Relaxed structures: In0.375Ga0.625As/In0.1875Ga0.8125As on In0.1875Ga0.8125As(001)

Each layer is strained to the substrate's lattice, and an alloy is one quasirandom cell.

Bulk In0.375Ga0.625As, strained in its (001) plane (In0.375Ga0.625As), relaxed in r2SCAN+rVV10:
{"group": "Pm", "cell": {"a": 8.108, "b": 8.108, "c": 11.794, "beta": 90.0}, "sites": [["As", "1a", 0.249, 0, 0.4379], ["As", "1a", 0.2632, 0, 0.9326], ["As", "1a", 0.738, 0, 0.9287], ["As", "1a", 0.7493, 0, 0.4215], ["As", "1b", 0.2501, 0.5, 0.9417], ["As", "1b", 0.2627, 0.5, 0.4483], ["As", "1b", 0.7366, 0.5, 0.4319], ["As", "1b", 0.7499, 0.5, 0.9378], ["As", "2c", 0.5026, 0.2624, 0.6948], ["As", "2c", 0.5105, 0.25, 0.1757], ["As", "2c", 0.9887, 0.2631, 0.1853], ["As", "2c", 0.999, 0.25, 0.7046], ["Ga", "1a", 0.5045, 0, 0.0572], ["Ga", "1b", 0.5038, 0.5, 0.0582], ["Ga", "1b", 0.5052, 0.5, 0.5673], ["Ga", "1b", 0.9958, 0.5, 0.059], ["Ga", "2c", 0.2549, 0.2542, 0.8172], ["Ga", "2c", 0.7448, 0.2544, 0.3069], ["Ga", "2c", 0.7464, 0.2542, 0.8169], ["In", "1a", 0.5055, 0, 0.5663], ["In", "1a", 0.9932, 0, 0.5668], ["In", "1a", 0.997, 0, 0.0584], ["In", "1b", 0.9942, 0.5, 0.5672], ["In", "2c", 0.2542, 0.255, 0.3083]]}

A superlattice of the two layers (48 As, 35 Ga and 13 In atoms), relaxed in r2SCAN:
96
Lattice="8.1077 0 0 0 8.1077 0 0 0 34.8971" pbc="T T T"
Ga 0 4.102 0.649
Ga 4.054 4.09 0.686
In 0 8.077 0.707
Ga 4.054 8.063 0.663
As 2.021 4.144 2.062
As 6.086 4.144 2.062
As 2.146 8.011 2.178
As 5.962 8.011 2.178
In 2.068 2.061 3.626
In 6.04 2.061 3.626
Ga 2.063 6.038 3.617
Ga 6.045 6.038 3.617
As 0 6.073 4.97
As 4.054 5.971 5.093
As 0 2.016 5.157
As 4.054 2.132 5.28
In 0 4.094 6.679
Ga 4.054 4.095 6.69
In 0 8.05 6.684
In 4.054 8.062 6.685
As 2.129 4.074 8.197
As 5.978 4.074 8.197
As 2.027 8.099 8.309
As 6.081 8.099 8.309
Ga 2.062 2.064 9.642
Ga 6.046 2.064 9.642
Ga 2.061 6.053 9.639
Ga 6.046 6.053 9.639
As 0 2.14 11.001
As 0 5.978 10.957
As 4.054 2.02 11.115
As 4.054 6.086 11.07
Ga 0 4.091 12.484
Ga 4.054 4.083 12.476
In 0 8.086 12.473
Ga 4.054 8.073 12.519
As 2.039 4.137 13.874
As 6.068 4.137 13.874
As 2.109 8.016 13.994
As 5.999 8.016 13.994
In 2.058 2.062 15.445
In 6.049 2.062 15.445
Ga 2.057 6.035 15.425
Ga 6.051 6.035 15.425
As 0 5.982 16.801
As 4.054 6.052 16.893
As 0 2.126 17.001
As 4.054 2.034 17.089
Ga 0 4.103 18.4
Ga 4.054 4.092 18.394
In 0 8.054 18.393
Ga 4.054 8.057 18.366
As 2.046 4.085 19.807
As 6.062 4.085 19.807
As 2.14 8.079 19.873
As 5.967 8.079 19.873
Ga 2.081 2.041 21.208
Ga 6.027 2.041 21.208
Ga 2.082 6.068 21.262
Ga 6.026 6.068 21.262
As 0 2.026 22.503
As 0 6.082 22.542
As 4.054 2.038 22.709
As 4.054 6.07 22.745
In 0 0.01 24.133
Ga 4.054 0.006 24.148
In 0 4.044 24.134
Ga 4.054 4.047 24.14
As 2.133 4.05 25.634
As 5.975 4.05 25.634
As 2.117 0.003 25.653
As 5.991 0.003 25.653
Ga 2.081 2.039 27.036
Ga 6.027 2.039 27.036
Ga 2.08 6.069 27.036
Ga 6.027 6.069 27.036
As 0 2.113 28.347
As 0 5.996 28.358
As 4.054 2.017 28.502
As 4.054 6.092 28.511
Ga 0 4.047 29.846
In 0 0.008 29.87
Ga 4.054 0.008 29.928
Ga 4.054 4.048 29.88
As 2.032 4.043 31.27
As 6.076 4.043 31.27
As 2.105 0.016 31.396
As 6.002 0.016 31.396
Ga 2.053 6.047 32.698
Ga 6.054 6.047 32.698
Ga 2.053 2.067 32.755
Ga 6.054 2.067 32.755
As 0 6.008 34.033
As 0 2.115 34.117
As 4.054 6.056 34.125
As 4.054 2.045 34.209
